Relaxed crystal structures

BePo (P63mc), relaxed in r2SCAN+rVV10:
{"group": "P6_3mc", "cell": {"a": 4.119, "c": 6.797}, "sites": [["Be", "2b", "1/3", "2/3", 0], ["Po", "2b", "1/3", "2/3", 0.3735]]}

YAs (P63/mmc), relaxed in r2SCAN+rVV10:
{"group": "P6_3/mmc", "cell": {"a": 4.901, "c": 5.746}, "sites": [["Y", "2c", "1/3", "2/3", 0.25], ["As", "2d", "1/3", "2/3", 0.75]]}
